Relaxed structures from a DFT study of the fcc Cu(111) / about 10 Å of melt-quenched Ti2ON / fcc Cu(111) junction

They can include metastable forms and reference structures, such as a clean host or a free molecule. Learned potentials proposed many of the starting structures, and made any amorphous part.

One of the parted halves (Cu70N17O17Ti34, net moment 1.3 μB), relaxed in r2SCAN with the first 28 atoms held:
138
Lattice="8.7589 0 0 2.1897 8.8497 0 0 0 42" pbc="T T F"
Cu 2.92 0 6.5
Cu 7.299 0 6.5
Cu 0.73 1.264 6.5
Cu 5.109 1.264 6.5
Cu 2.92 2.528 6.5
Cu 7.299 2.528 6.5
Cu 5.109 3.793 6.5
Cu 9.489 3.793 6.5
Cu 2.92 5.057 6.5
Cu 7.299 5.057 6.5
Cu 5.109 6.321 6.5
Cu 9.489 6.321 6.5
Cu 2.92 7.585 6.5
Cu 7.299 7.585 6.5
Cu 1.46 0 8.564
Cu 5.839 0 8.564
Cu 3.65 1.264 8.564
Cu 8.029 1.264 8.564
Cu 1.46 2.528 8.564
Cu 5.839 2.528 8.564
Cu 3.65 3.793 8.564
Cu 8.029 3.793 8.564
Cu 1.46 5.057 8.564
Cu 5.839 5.057 8.564
Cu 3.65 6.321 8.564
Cu 8.029 6.321 8.564
Cu 5.839 7.585 8.564
Cu 10.219 7.585 8.564
Cu 8.746 0.015 10.635
Cu 2.184 1.259 10.63
Cu 6.56 1.277 10.636
Cu 4.366 2.518 10.606
Cu 8.775 2.536 10.63
Cu 2.187 3.786 10.625
Cu 6.586 3.804 10.594
Cu 4.369 5.069 10.592
Cu 8.784 5.056 10.621
Cu 2.182 6.333 10.616
Cu 6.585 6.325 10.623
Cu 4.369 7.599 10.622
Cu 8.754 7.591 10.641
Cu 6.566 8.842 10.639
Cu 5.12 3.794 12.566
Cu 2.893 5.051 12.65
Cu 5.114 6.334 12.627
Cu 7.256 0.016 12.708
Cu 0.721 1.264 12.72
Cu 5.069 1.254 12.699
Cu 2.894 2.506 12.694
Cu 7.343 2.558 12.665
Cu 7.375 5.049 12.662
Cu 9.479 6.32 12.709
Cu 2.879 7.582 12.686
Cu 5.096 8.848 12.715
Cu 9.503 3.791 12.764
Cu 7.286 7.585 12.751
Cu 5.927 5.036 14.546
Cu 5.891 2.578 14.597
Cu 3.732 3.787 14.627
Cu 3.679 6.261 14.673
Cu 7.978 1.276 14.77
Cu 10.094 7.603 14.778
Cu 3.582 8.797 14.756
Cu 5.749 0.064 14.889
Cu 3.567 1.29 14.888
Cu 1.428 2.52 14.871
Cu 1.465 5.094 14.862
Cu 7.987 6.352 14.866
Cu 5.78 7.614 14.863
Cu 8.082 3.797 15.089
Ti 5.296 5.748 16.823
Ti 5.058 2.087 16.935
Ti 2.696 3.824 16.899
Ti 2.67 6.875 16.9
Ti 9.458 8.611 17.244
Ti 2.589 0.363 17.283
O 0.506 0.265 17.383
Ti 8.691 2.301 17.432
Ti 8.655 5.391 17.352
N 6.777 1.72 17.744
N 4.56 3.887 17.703
O 6.81 5.401 17.817
N 4.463 7.171 18.042
O 1.934 2.306 18.114
N 1.931 5.371 18.065
N 4.162 0.944 18.343
O 8.428 7.352 18.282
Ti 6.386 3.63 18.678
N 8.398 3.7 18.893
Ti 3.863 5.367 18.944
Ti 3.188 8.339 19.18
Ti 1.527 3.834 19.306
Ti 5.783 0.619 19.382
Ti 9.908 6.694 19.423
O 9.909 8.809 19.553
Ti 3.031 1.238 20.005
O 5.607 5.208 20.084
O 6.338 2.352 20.306
Ti 5.984 7.213 20.436
O 1.074 1.034 20.536
O 2.996 6.738 20.526
N 3.329 3.306 20.719
Ti 7.955 4.561 20.767
N 9.782 5.153 20.829
N 4.554 0.272 21.09
Ti 7.904 1.277 21.216
Ti 4.358 4.835 21.668
O 7.466 6.343 21.661
Ti 3.545 8.275 21.805
Ti 5.073 2.204 21.895
N 8.545 3.097 21.9
Ti 1.769 3.603 22.077
N 10.275 8.359 22.1
Ti 1.723 6.392 22.274
O 5.007 6.872 22.331
Ti 8.259 8.205 22.278
N 5.848 3.989 22.716
Ti 3.523 0.115 22.868
N 6.7 1.368 23.009
N 2.974 4.963 23.117
Ti 6.491 5.763 23.458
N 3.773 1.903 23.641
Ti 7.626 3.16 23.559
O 3.815 8.736 23.847
O 6.961 7.813 23.964
Ti 8.204 0.084 24.071
Ti 3.657 6.677 24.052
Ti 4.16 3.814 24.304
Ti 5.511 0.934 24.459
Ti 1.921 1.982 24.542
Ti 1.46 4.789 24.543
O 8.15 5.058 24.457
N 1.763 6.832 24.555
O 8.758 1.913 24.723
O 5.097 5.585 24.827
Ti 8.613 7.072 24.815
N 2.54 3.507 25.457
O 8.926 8.843 25.552

One of the parted halves (Cu70N17O17Ti34), relaxed in r2SCAN with the first 28 atoms held:
138
Lattice="8.7589 0 0 2.1897 8.8497 0 0 0 42" pbc="T T F"
Cu 2.92 0 6.5
Cu 7.299 0 6.5
Cu 0.73 1.264 6.5
Cu 5.109 1.264 6.5
Cu 2.92 2.528 6.5
Cu 7.299 2.528 6.5
Cu 5.109 3.793 6.5
Cu 9.489 3.793 6.5
Cu 2.92 5.057 6.5
Cu 7.299 5.057 6.5
Cu 5.109 6.321 6.5
Cu 9.489 6.321 6.5
Cu 2.92 7.585 6.5
Cu 7.299 7.585 6.5
Cu 1.46 0 8.564
Cu 5.839 0 8.564
Cu 3.65 1.264 8.564
Cu 8.029 1.264 8.564
Cu 1.46 2.528 8.564
Cu 5.839 2.528 8.564
Cu 3.65 3.793 8.564
Cu 8.029 3.793 8.564
Cu 1.46 5.057 8.564
Cu 5.839 5.057 8.564
Cu 3.65 6.321 8.564
Cu 8.029 6.321 8.564
Cu 5.839 7.585 8.564
Cu 10.219 7.585 8.564
Cu 0.009 0.013 10.636
Cu 6.561 1.253 10.595
Cu 4.364 2.536 10.603
Cu 8.775 2.53 10.611
Cu 2.214 3.793 10.629
Cu 6.554 3.786 10.593
Cu 4.371 5.078 10.621
Cu 8.781 5.056 10.611
Cu 2.19 6.33 10.641
Cu 6.551 6.341 10.602
Cu 4.368 7.611 10.634
Cu 8.757 7.569 10.637
Cu 6.551 8.846 10.629
Cu 2.193 1.278 10.68
Cu 5.071 1.289 12.615
Cu 7.311 2.504 12.603
Cu 5.058 3.796 12.64
Cu 7.293 5.07 12.558
Cu 9.571 3.776 12.655
Cu 2.905 5.041 12.734
Cu 5.073 6.357 12.678
Cu 2.893 7.586 12.715
Cu 7.27 7.583 12.698
Cu 9.494 8.847 12.651
Cu 2.898 0.006 12.774
Cu 0.724 1.28 12.771
Cu 2.918 2.522 12.81
Cu 9.494 6.278 12.751
Cu 8.102 3.849 14.479
Cu 5.824 0.127 14.591
Cu 5.915 2.618 14.626
Cu 5.876 5.063 14.568
Cu 3.602 6.306 14.744
Cu 7.999 6.345 14.757
Cu 10.136 7.604 14.771
Cu 3.549 8.806 14.838
Cu 3.638 1.234 14.905
Cu 7.983 1.257 14.879
Cu 3.689 3.733 14.934
Cu 5.747 7.537 14.913
Cu 1.448 2.442 15.046
Cu 1.36 4.997 15.184
N 3.114 5.108 16.331
Ti 8.158 3.029 16.782
Ti 7.564 8.109 16.777
Ti 5.162 2.07 16.893
Ti 5.08 5.351 17.042
Ti 2.399 6.765 17.14
Ti 2.491 0.299 17.209
O 6.926 4.612 17.194
N 5.81 7.523 17.22
Ti 8.631 5.648 17.603
N 9.287 7.493 17.62
Ti 7.72 0.518 17.715
Ti 2.323 3.807 17.692
O 4.448 3.576 17.938
O 3.038 8.482 18.01
O 6.678 2.236 18.092
N 9.116 3.715 18.405
O 4.054 6.228 18.474
O 2.357 1.788 18.579
Ti 7.196 4.005 19.084
Ti 6.023 7.026 19.106
Ti 0.569 1.9 19.539
N 7.876 5.87 19.514
O 2.652 4.428 19.554
N 7.821 0.515 19.698
Ti 8.896 7.612 19.726
Ti 3.318 7.455 19.77
Ti 4.476 4.297 19.857
N 7.132 8.634 19.955
Ti 3.356 0.917 20.069
Ti 6.195 1.691 20.18
Ti 9.697 4.837 20.284
N 4.333 2.493 20.596
O 1.507 0.3 20.797
O 4.758 6.167 20.81
N 1.765 6.819 20.84
O 6.4 3.874 20.913
N 1.054 3.015 21.11
Ti 7.038 5.686 21.323
Ti 8.281 0.085 21.679
Ti 8.055 3.158 22.015
O 6.646 1.428 22.118
Ti 7.45 8.514 22.072
N 8.588 5.026 22.247
Ti 1.731 1.685 22.303
Ti 4.509 2.303 22.64
O 6.288 7.023 22.575
Ti 9.627 6.632 22.66
Ti 4.436 6.179 22.759
N 4.862 4.412 23.264
N 0.32 0.749 23.537
O 2.639 5.944 23.587
N 4.876 0.476 23.841
N 2.76 2.401 23.876
Ti 6.921 0.816 24.06
O 7.606 2.872 24.187
Ti 2.666 7.907 24.328
O 4.579 7.39 24.441
Ti 0.72 2.51 24.517
Ti 3.135 4.198 24.485
Ti 6.411 7.465 24.502
Ti 5.962 3.871 24.74
N 9.505 7.612 24.74
Ti 4.249 1.707 25.202
O 7.063 5.77 25.204
Ti 8.943 5.873 25.246
O 1.254 4.29 25.276
N 4.39 3.62 25.786

One of the parted halves (Cu70N17O17Ti34, net moment 0.9 μB), relaxed in r2SCAN with the first 28 atoms held:
138
Lattice="8.7589 0 0 2.1897 8.8497 0 0 0 42" pbc="T T F"
Cu 2.92 0 6.5
Cu 7.299 0 6.5
Cu 0.73 1.264 6.5
Cu 5.109 1.264 6.5
Cu 2.92 2.528 6.5
Cu 7.299 2.528 6.5
Cu 5.109 3.793 6.5
Cu 9.489 3.793 6.5
Cu 2.92 5.057 6.5
Cu 7.299 5.057 6.5
Cu 5.109 6.321 6.5
Cu 9.489 6.321 6.5
Cu 2.92 7.585 6.5
Cu 7.299 7.585 6.5
Cu 1.46 0 8.564
Cu 5.839 0 8.564
Cu 3.65 1.264 8.564
Cu 8.029 1.264 8.564
Cu 1.46 2.528 8.564
Cu 5.839 2.528 8.564
Cu 3.65 3.793 8.564
Cu 8.029 3.793 8.564
Cu 1.46 5.057 8.564
Cu 5.839 5.057 8.564
Cu 3.65 6.321 8.564
Cu 8.029 6.321 8.564
Cu 5.839 7.585 8.564
Cu 10.219 7.585 8.564
Cu 0.009 0.012 10.635
Cu 6.561 1.252 10.594
Cu 4.363 2.536 10.604
Cu 8.776 2.53 10.611
Cu 2.215 3.794 10.628
Cu 6.554 3.787 10.592
Cu 4.372 5.078 10.623
Cu 8.781 5.055 10.61
Cu 2.189 6.33 10.641
Cu 6.55 6.341 10.601
Cu 4.368 7.611 10.636
Cu 8.756 7.568 10.637
Cu 6.551 8.845 10.629
Cu 2.194 1.278 10.681
Cu 5.071 1.289 12.612
Cu 7.31 2.504 12.6
Cu 5.059 3.796 12.641
Cu 7.292 5.073 12.556
Cu 9.494 8.847 12.648
Cu 9.573 3.776 12.653
Cu 2.905 5.041 12.737
Cu 5.074 6.358 12.681
Cu 2.893 7.586 12.716
Cu 7.269 7.582 12.698
Cu 2.901 0.006 12.778
Cu 0.725 1.279 12.77
Cu 2.918 2.522 12.813
Cu 9.494 6.277 12.751
Cu 8.1 3.854 14.469
Cu 5.823 0.124 14.586
Cu 5.916 2.614 14.624
Cu 5.875 5.061 14.57
Cu 3.604 6.307 14.745
Cu 8 6.349 14.761
Cu 10.137 7.606 14.772
Cu 3.553 8.807 14.836
Cu 3.637 1.237 14.908
Cu 7.982 1.255 14.877
Cu 3.688 3.735 14.94
Cu 5.748 7.537 14.925
Cu 1.445 2.444 15.044
Cu 1.356 5.003 15.19
N 3.111 5.11 16.338
Ti 8.154 3.051 16.774
Ti 7.568 8.129 16.781
Ti 5.155 2.079 16.902
Ti 5.074 5.359 17.043
Ti 2.399 6.771 17.135
Ti 2.526 0.311 17.218
O 6.926 4.628 17.202
N 5.827 7.516 17.217
Ti 8.627 5.659 17.619
Ti 7.729 0.523 17.716
Ti 2.32 3.786 17.684
N 9.283 7.506 17.651
O 4.456 3.591 17.949
O 3.038 8.502 17.96
O 6.688 2.243 18.09
N 9.111 3.73 18.424
O 4.055 6.248 18.477
O 2.334 1.805 18.587
Ti 7.193 4.009 19.099
Ti 6.011 7.029 19.119
O 2.658 4.445 19.534
N 7.864 5.887 19.523
Ti 0.558 1.94 19.591
N 7.828 0.519 19.698
Ti 3.302 7.502 19.741
Ti 8.891 7.626 19.743
Ti 4.486 4.314 19.87
N 7.107 8.621 20.004
Ti 3.357 0.941 20.062
Ti 6.221 1.737 20.197
Ti 9.706 4.834 20.268
N 4.343 2.509 20.607
O 1.508 0.327 20.804
O 4.809 6.197 20.82
N 1.763 6.831 20.83
O 6.412 3.88 20.937
N 1.084 3.046 21.137
Ti 7.042 5.705 21.334
Ti 8.274 0.114 21.698
Ti 8.053 3.166 22.038
O 6.634 1.44 22.147
Ti 7.467 8.536 22.066
Ti 1.719 1.688 22.323
N 8.616 5.039 22.251
Ti 9.647 6.635 22.597
O 6.35 7.024 22.634
Ti 4.511 2.322 22.656
Ti 4.47 6.214 22.77
N 4.881 4.42 23.278
O 2.642 5.939 23.535
N 0.304 0.757 23.579
N 4.855 0.506 23.842
N 2.756 2.434 23.872
Ti 6.911 0.864 24.08
O 7.609 2.893 24.213
Ti 2.645 7.883 24.316
O 4.558 7.405 24.396
Ti 0.734 2.529 24.536
Ti 3.146 4.222 24.472
Ti 6.46 7.56 24.575
N 9.455 7.557 24.699
Ti 5.986 3.935 24.761
Ti 4.238 1.721 25.26
O 1.257 4.322 25.286
O 7.038 5.732 25.258
Ti 8.912 5.863 25.352
N 4.402 3.633 25.781

One of the parted halves (Cu70), relaxed in r2SCAN with the first 28 atoms held:
70
Lattice="8.7589 0 0 2.1897 8.8497 0 0 0 42" pbc="T T F"
Cu 3.138 1.071 33.23
Cu 7.517 1.071 33.23
Cu 0.948 2.335 33.23
Cu 5.328 2.335 33.23
Cu 3.138 3.599 33.23
Cu 7.517 3.599 33.23
Cu 5.328 4.864 33.23
Cu 9.707 4.864 33.23
Cu 3.138 6.128 33.23
Cu 7.517 6.128 33.23
Cu 5.328 7.392 33.23
Cu 9.707 7.392 33.23
Cu 3.138 8.656 33.23
Cu 7.517 8.656 33.23
Cu 1.678 1.071 35.294
Cu 6.058 1.071 35.294
Cu 3.868 2.335 35.294
Cu 8.247 2.335 35.294
Cu 1.678 3.599 35.294
Cu 6.058 3.599 35.294
Cu 3.868 4.864 35.294
Cu 8.247 4.864 35.294
Cu 1.678 6.128 35.294
Cu 6.058 6.128 35.294
Cu 3.868 7.392 35.294
Cu 8.247 7.392 35.294
Cu 6.058 8.656 35.294
Cu 10.437 8.656 35.294
Cu 3.139 1.054 27.069
Cu 7.518 1.054 27.073
Cu 0.949 2.318 27.07
Cu 5.328 2.318 27.07
Cu 3.139 3.582 27.069
Cu 7.518 3.582 27.07
Cu 5.329 4.846 27.068
Cu 9.708 4.846 27.069
Cu 3.139 6.11 27.069
Cu 7.519 6.111 27.069
Cu 5.329 7.375 27.069
Cu 9.708 7.375 27.07
Cu 3.139 8.639 27.07
Cu 7.518 8.639 27.071
Cu 1.682 1.061 29.112
Cu 6.06 1.062 29.113
Cu 3.871 2.326 29.112
Cu 8.251 2.326 29.113
Cu 1.682 3.59 29.112
Cu 6.061 3.59 29.112
Cu 3.872 4.854 29.111
Cu 8.251 4.855 29.112
Cu 1.682 6.118 29.112
Cu 6.061 6.119 29.111
Cu 3.871 7.382 29.112
Cu 8.251 7.383 29.112
Cu 6.061 8.647 29.112
Cu 10.441 8.647 29.113
Cu 4.599 1.066 31.172
Cu 8.979 1.066 31.171
Cu 2.41 2.33 31.172
Cu 6.789 2.331 31.172
Cu 4.6 3.595 31.171
Cu 8.979 3.595 31.172
Cu 2.41 4.859 31.171
Cu 6.789 4.859 31.171
Cu 4.6 6.123 31.171
Cu 8.979 6.123 31.171
Cu 2.41 7.387 31.172
Cu 6.789 7.387 31.171
Cu 4.599 8.652 31.171
Cu 8.979 8.652 31.172
